Relaxed crystal structures

W7Ge3 (P4/mmm), relaxed in r2SCAN:
{"group": "P4/mmm", "cell": {"a": 3.288, "c": 14.32}, "sites": [["W", "1a", 0, 0, 0], ["W", "2g", 0, 0, 0.2], ["W", "2g", 0, 0, 0.4064], ["W", "2h", 0.5, 0.5, 0.298], ["Ge", "1d", 0.5, 0.5, 0.5], ["Ge", "2h", 0.5, 0.5, 0.1013]]}

W7Ge3 (P42/m), relaxed in r2SCAN:
{"group": "P4_2/m", "cell": {"a": 11.184, "c": 4.938}, "sites": [["Ge", "2e", 0, 0, 0.25], ["Ge", "2d", 0.5, 0, 0], ["Ge", "4j", 0.1051, 0.2112, 0], ["Ge", "4j", 0.3022, 0.6031, 0], ["W", "4j", 0.2546, 0.0007, 0], ["W", "4j", 0.6496, 0.7984, 0], ["W", "4j", 0.0521, 0.5984, 0], ["W", "4j", 0.4483, 0.4016, 0], ["W", "4j", 0.8506, 0.2012, 0], ["W", "8k", 0.4048, 0.7987, 0.2495]]}

W7Ge3 (P4/mmm), relaxed in r2SCAN:
{"group": "P4/mmm", "cell": {"a": 3.224, "c": 118.798}, "sites": [["W", "1a", 0, 0, 0], ["Ge", "2h", 0.5, 0.5, 0.0114], ["Ge", "2g", 0, 0, 0.0236], ["W", "2h", 0.5, 0.5, 0.035], ["Ge", "2g", 0, 0, 0.0464], ["Ge", "2h", 0.5, 0.5, 0.0586], ["W", "2g", 0, 0, 0.07], ["Ge", "2h", 0.5, 0.5, 0.0813], ["Ge", "2g", 0, 0, 0.0936], ["W", "2h", 0.5, 0.5, 0.105], ["Ge", "2g", 0, 0, 0.1163], ["Ge", "2h", 0.5, 0.5, 0.1286], ["W", "2g", 0, 0, 0.1399], ["Ge", "2h", 0.5, 0.5, 0.1513], ["Ge", "2g", 0, 0, 0.1636], ["W", "2h", 0.5, 0.5, 0.1748], ["Ge", "2g", 0, 0, 0.1863], ["Ge", "2h", 0.5, 0.5, 0.1991], ["W", "2g", 0, 0, 0.2098], ["W", "2h", 0.5, 0.5, 0.2234], ["W", "2g", 0, 0, 0.2364], ["W", "2h", 0.5, 0.5, 0.2495], ["W", "2g", 0, 0, 0.2627], ["W", "2h", 0.5, 0.5, 0.2759], ["W", "2g", 0, 0, 0.2891], ["W", "2h", 0.5, 0.5, 0.3023], ["W", "2g", 0, 0, 0.3155], ["W", "2h", 0.5, 0.5, 0.3287], ["W", "2g", 0, 0, 0.3419], ["W", "2h", 0.5, 0.5, 0.355], ["W", "2g", 0, 0, 0.3682], ["W", "2h", 0.5, 0.5, 0.3814], ["W", "2g", 0, 0, 0.3946], ["W", "2h", 0.5, 0.5, 0.4077], ["W", "2g", 0, 0, 0.4209], ["W", "2h", 0.5, 0.5, 0.4341], ["W", "2g", 0, 0, 0.4473], ["W", "2h", 0.5, 0.5, 0.4605], ["W", "2g", 0, 0, 0.4736], ["W", "2h", 0.5, 0.5, 0.4868], ["W", "1b", 0, 0, 0.5]]}

W7Ge3 (P21/m), relaxed in r2SCAN:
{"group": "P2_1/m", "cell": {"a": 5.513, "b": 4.427, "c": 59.07, "beta": 88.46}, "sites": [["W", "2e", 0.0801, 0.25, 0.011], ["W", "2e", 0.5803, 0.25, 0.011], ["W", "2e", 0.2403, 0.75, 0.0329], ["W", "2e", 0.7402, 0.75, 0.033], ["W", "2e", 0.4009, 0.25, 0.055], ["W", "2e", 0.9011, 0.25, 0.0549], ["W", "2e", 0.561, 0.75, 0.0769], ["W", "2e", 0.0611, 0.75, 0.077], ["W", "2e", 0.7212, 0.25, 0.0989], ["W", "2e", 0.2216, 0.25, 0.0989], ["W", "2e", 0.881, 0.75, 0.1208], ["W", "2e", 0.3812, 0.75, 0.121], ["W", "2e", 0.0415, 0.25, 0.1429], ["W", "2e", 0.542, 0.25, 0.1429], ["W", "2e", 0.2012, 0.75, 0.1647], ["W", "2e", 0.7019, 0.75, 0.1649], ["W", "2e", 0.3619, 0.25, 0.1869], ["W", "2e", 0.8628, 0.25, 0.1869], ["W", "2e", 0.5201, 0.75, 0.2086], ["W", "2e", 0.0212, 0.75, 0.2089], ["W", "2e", 0.6815, 0.25, 0.2309], ["W", "2e", 0.1822, 0.25, 0.231], ["W", "2e", 0.8393, 0.75, 0.2523], ["W", "2e", 0.341, 0.75, 0.2528], ["W", "2e", -0.002, 0.25, 0.2747], ["W", "2e", 0.5025, 0.25, 0.2743], ["W", "2e", 0.154, 0.75, 0.2955], ["W", "2e", 0.6707, 0.75, 0.2968], ["Ge", "2e", 0.3061, 0.25, 0.3155], ["Ge", "2e", 0.82, 0.25, 0.3199], ["Ge", "2e", 0.4282, 0.75, 0.3349], ["Ge", "2e", 0.1444, 0.75, 0.3676], ["Ge", "2e", 0.9185, 0.25, 0.3628], ["Ge", "2e", 0.4138, 0.75, 0.3998], ["Ge", "2e", 0.6472, 0.25, 0.3975], ["Ge", "2e", 0.1373, 0.75, 0.4331], ["Ge", "2e", 0.9018, 0.25, 0.4317], ["Ge", "2e", 0.3918, 0.75, 0.4667], ["Ge", "2e", 0.6283, 0.25, 0.4657], ["Ge", "2e", 0.118, 0.75, 0.5004]]}

W7Ge3 (P-3m1), relaxed in r2SCAN:
{"group": "P-3m1", "cell": {"a": 4.441, "c": 86.959}, "sites": [["W", "2d", "1/3", "2/3", 0.0053], ["W", "2c", 0, 0, 0.0159], ["W", "2d", "2/3", "1/3", 0.0265], ["W", "2d", "1/3", "2/3", 0.0371], ["W", "2c", 0, 0, 0.0477], ["W", "2d", "2/3", "1/3", 0.0583], ["W", "2d", "1/3", "2/3", 0.0689], ["W", "2c", 0, 0, 0.0795], ["W", "2d", "2/3", "1/3", 0.0901], ["W", "2d", "1/3", "2/3", 0.1007], ["W", "2c", 0, 0, 0.1113], ["W", "2d", "2/3", "1/3", 0.1219], ["W", "2d", "1/3", "2/3", 0.1325], ["W", "2c", 0, 0, 0.1431], ["W", "2d", "2/3", "1/3", 0.1537], ["W", "2d", "1/3", "2/3", 0.1643], ["W", "2c", 0, 0, 0.1749], ["W", "2d", "2/3", "1/3", 0.1855], ["W", "2d", "1/3", "2/3", 0.1961], ["W", "2c", 0, 0, 0.2067], ["W", "2d", "2/3", "1/3", 0.2174], ["W", "2d", "1/3", "2/3", 0.2279], ["W", "2c", 0, 0, 0.2386], ["W", "2d", "2/3", "1/3", 0.2489], ["W", "2d", "1/3", "2/3", 0.26], ["W", "2c", 0, 0, 0.2695], ["W", "2d", "2/3", "1/3", 0.2815], ["W", "2d", "1/3", "2/3", 0.2921], ["Ge", "2c", 0, 0, 0.299], ["Ge", "2d", "2/3", "1/3", 0.3131], ["Ge", "2d", "1/3", "2/3", 0.3224], ["Ge", "2d", "1/3", "2/3", 0.3512], ["Ge", "2d", "2/3", "1/3", 0.3583], ["Ge", "2d", "2/3", "1/3", 0.3872], ["Ge", "2d", "1/3", "2/3", 0.395], ["Ge", "2d", "1/3", "2/3", 0.4235], ["Ge", "2c", 0, 0, 0.4313], ["Ge", "2c", 0, 0, 0.4598], ["Ge", "2d", "2/3", "1/3", 0.4676], ["Ge", "2d", "2/3", "1/3", 0.4961]]}

W7Ge3 (P4/mmm), no spin, relaxed in r2SCAN:
{"group": "P4/mmm", "cell": {"a": 3.225, "c": 59.387}, "sites": [["W", "1a", 0, 0, 0], ["Ge", "2h", 0.5, 0.5, 0.0227], ["Ge", "2g", 0, 0, 0.0472], ["W", "2h", 0.5, 0.5, 0.0699], ["Ge", "2g", 0, 0, 0.0927], ["Ge", "2h", 0.5, 0.5, 0.1172], ["W", "2g", 0, 0, 0.1396], ["Ge", "2h", 0.5, 0.5, 0.1627], ["Ge", "2g", 0, 0, 0.1882], ["W", "2h", 0.5, 0.5, 0.2097], ["W", "2g", 0, 0, 0.2369], ["W", "2h", 0.5, 0.5, 0.2629], ["W", "2g", 0, 0, 0.289], ["W", "2h", 0.5, 0.5, 0.3155], ["W", "2g", 0, 0, 0.3418], ["W", "2h", 0.5, 0.5, 0.3683], ["W", "2g", 0, 0, 0.3945], ["W", "2h", 0.5, 0.5, 0.421], ["W", "2g", 0, 0, 0.4473], ["W", "2h", 0.5, 0.5, 0.4737], ["W", "1b", 0, 0, 0.5]]}

W7Ge3 (P4/nmm), no spin, relaxed in r2SCAN:
{"group": "P4/nmm", "origin": 2, "cell": {"a": 3.221, "c": 29.819}, "sites": [["W", "2c", 0.25, 0.25, 0.0259], ["W", "2c", 0.75, 0.75, 0.0788], ["Ge", "2c", 0.25, 0.25, 0.123], ["Ge", "2c", 0.75, 0.75, 0.1759], ["W", "2c", 0.25, 0.25, 0.2192], ["W", "2c", 0.75, 0.75, 0.2732], ["W", "2c", 0.25, 0.25, 0.3246], ["W", "2c", 0.75, 0.75, 0.3763], ["W", "2c", 0.25, 0.25, 0.43], ["Ge", "2c", 0.75, 0.75, 0.4737]]}

W7Ge3 (P4/nmm), relaxed in r2SCAN:
{"group": "P4/nmm", "origin": 2, "cell": {"a": 3.217, "c": 29.886}, "sites": [["W", "2c", 0.25, 0.25, 0.028], ["Ge", "2c", 0.75, 0.75, 0.0703], ["Ge", "2c", 0.25, 0.25, 0.1231], ["W", "2c", 0.75, 0.75, 0.1676], ["W", "2c", 0.25, 0.25, 0.2204], ["W", "2c", 0.75, 0.75, 0.2727], ["W", "2c", 0.25, 0.25, 0.3243], ["W", "2c", 0.75, 0.75, 0.3765], ["W", "2c", 0.25, 0.25, 0.4297], ["Ge", "2c", 0.75, 0.75, 0.4735]]}

W7Ge3 (P4/mmm), relaxed in r2SCAN:
{"group": "P4/mmm", "cell": {"a": 3.196, "c": 16.065}, "sites": [["W", "1a", 0, 0, 0], ["W", "2h", 0.5, 0.5, 0.0973], ["W", "2g", 0, 0, 0.1954], ["W", "2h", 0.5, 0.5, 0.2912], ["Ge", "2g", 0, 0, 0.3776], ["Ge", "1d", 0.5, 0.5, 0.5]]}

W7Ge3 (P4/nmm), relaxed in r2SCAN:
{"group": "P4/nmm", "origin": 2, "cell": {"a": 3.224, "c": 59.425}, "sites": [["W", "2c", 0.25, 0.25, 0.0131], ["W", "2c", 0.25, 0.25, 0.0658], ["W", "2c", 0.25, 0.25, 0.1185], ["W", "2c", 0.25, 0.25, 0.1712], ["W", "2c", 0.25, 0.25, 0.2242], ["W", "2c", 0.25, 0.25, 0.3638], ["W", "2c", 0.25, 0.25, 0.461], ["W", "2c", 0.25, 0.25, 0.513], ["W", "2c", 0.25, 0.25, 0.5661], ["W", "2c", 0.25, 0.25, 0.7057], ["W", "2c", 0.25, 0.25, 0.8029], ["W", "2c", 0.25, 0.25, 0.855], ["W", "2c", 0.25, 0.25, 0.9077], ["W", "2c", 0.25, 0.25, 0.9604], ["Ge", "2c", 0.25, 0.25, 0.2713], ["Ge", "2c", 0.25, 0.25, 0.3167], ["Ge", "2c", 0.25, 0.25, 0.4123], ["Ge", "2c", 0.25, 0.25, 0.6132], ["Ge", "2c", 0.25, 0.25, 0.6587], ["Ge", "2c", 0.25, 0.25, 0.7542]]}
